Relaxed surfaces of BaTe4La5Sb2 (P4/mmm)

Miller indices refer to the conventional cell with roughly a = 4.6 Å, c = 19.7 Å. A slab's termination, or an adsorbate's site, needn't be the most stable one. Unless it was free, the lattice is the bulk crystal's, which may come from another functional.

A (001) slab with BaTe beyond the crystal's formula (Ba2La5Sb2Te5), relaxed in r2SCAN+rVV10:
14
Lattice="4.6412 0 0 0 4.6412 0 0 0 35.4864" pbc="T T F"
Ba 0 0 7.891
Te 2.321 2.321 7.954
Te 0 0 11.245
La 2.321 2.321 11.327
La 0 0 14.5
Sb 2.321 2.321 14.52
Te 0 0 17.743
La 2.321 2.321 17.743
La 0 0 20.987
Sb 2.321 2.321 20.966
Te 0 0 24.241
La 2.321 2.321 24.159
Te 2.321 2.321 27.533
Ba 0 0 27.595

A (001) slab with LaTe beyond the crystal's formula (BaLa6Sb2Te5), relaxed in r2SCAN+rVV10:
14
Lattice="4.6412 0 0 0 4.6412 0 0 0 35.4864" pbc="T T F"
Te 0 0 7.731
La 2.321 2.321 8.109
La 0 0 11.092
Sb 2.321 2.321 11.18
La 2.321 2.321 14.332
Te 0 0 14.353
Ba 0 0 17.743
Te 2.321 2.321 17.743
Te 0 0 21.133
La 2.321 2.321 21.155
Sb 2.321 2.321 24.306
La 0 0 24.394
La 2.321 2.321 27.377
Te 0 0 27.755

A (001) slab with BaLa2Te3 beyond the crystal's formula (Ba2La7Sb2Te7), relaxed in r2SCAN+rVV10:
18
Lattice="4.6412 0 0 0 4.6412 0 0 0 42.2831" pbc="T T F"
Te 0 0 7.775
La 2.321 2.321 8.213
Ba 0 0 11.261
Te 2.321 2.321 11.382
Te 0 0 14.675
La 2.321 2.321 14.692
La 0 0 17.915
Sb 2.321 2.321 17.899
Te 0 0 21.142
La 2.321 2.321 21.142
La 0 0 24.368
Sb 2.321 2.321 24.384
Te 0 0 27.608
La 2.321 2.321 27.591
Te 2.321 2.321 30.901
Ba 0 0 31.022
La 2.321 2.321 34.07
Te 0 0 34.508

A (001) slab with La5Sb2Te3 beyond the crystal's formula (BaLa10Sb4Te7), relaxed in r2SCAN+rVV10:
22
Lattice="4.6412 0 0 0 4.6412 0 0 0 48.4154" pbc="T T F"
Te 0 0 7.731
La 2.321 2.321 8.097
La 0 0 11.088
Sb 2.321 2.321 11.175
Te 0 0 14.346
La 2.321 2.321 14.372
La 0 0 17.587
Sb 2.321 2.321 17.612
Te 0 0 20.825
La 2.321 2.321 20.817
Ba 0 0 24.208
Te 2.321 2.321 24.208
Te 0 0 27.59
La 2.321 2.321 27.598
La 0 0 30.828
Sb 2.321 2.321 30.803
La 2.321 2.321 34.043
Te 0 0 34.069
Sb 2.321 2.321 37.241
La 0 0 37.327
La 2.321 2.321 40.319
Te 0 0 40.685

A (001) slab with La4Te6 beyond the crystal's formula (Ba2La14Sb4Te14), relaxed in r2SCAN+rVV10:
34
Lattice="4.6412 0 0 0 9.2824 0 0 0 42.2831" pbc="T T F"
Te 0 0 7.924
Te 0 4.641 7.86
La 2.321 2.405 8.402
La 2.321 6.878 8.402
Ba 0 0 11.398
Te 2.321 2.516 11.417
Te 2.321 6.767 11.417
Te 0 4.641 14.581
Te 0 0 14.729
La 2.321 2.371 14.665
La 2.321 6.911 14.665
La 0 0 17.939
Sb 2.321 2.322 17.897
La 0 4.641 17.858
Sb 2.321 6.96 17.897
La 2.321 2.321 21.142
Te 0 4.641 21.109
La 2.321 6.962 21.142
Te 0 0 21.174
La 0 4.641 24.344
La 0 0 24.425
Sb 2.321 2.319 24.386
Sb 2.321 6.963 24.386
La 2.321 2.27 27.618
Te 0 4.641 27.554
La 2.321 7.012 27.618
Te 0 0 27.702
Te 2.321 2.125 30.866
Ba 0 4.641 30.885
Te 2.321 7.157 30.866
La 2.321 2.237 33.881
La 2.321 7.046 33.881
Te 0 0 34.423
Te 0 4.641 34.359

A (001) slab with Ba2 beyond the crystal's formula (Ba4La10Sb4Te8), relaxed in r2SCAN+rVV10:
26
Lattice="4.6412 0 0 0 9.2824 0 0 0 35.4864" pbc="T T F"
Ba 0 0.128 7.906
Ba 0 4.514 7.906
Te 2.321 6.962 7.941
Te 0 0.002 11.246
Te 0 4.64 11.246
La 2.321 6.962 11.3
La 2.321 2.321 11.367
Sb 2.321 2.321 14.521
La 0 4.648 14.491
Sb 2.321 6.962 14.512
La 0 9.276 14.491
Te 0 0 17.743
Te 0 4.641 17.743
La 2.321 6.962 17.734
La 2.321 2.321 17.753
La 0 0.007 20.995
Sb 2.321 2.321 20.975
La 0 4.634 20.995
Sb 2.321 6.962 20.966
La 2.321 6.962 24.119
La 2.321 2.321 24.187
Te 0 4.643 24.241
Te 0 9.281 24.241
Te 2.321 2.321 27.545
Ba 0 4.769 27.581
Ba 0 9.155 27.581
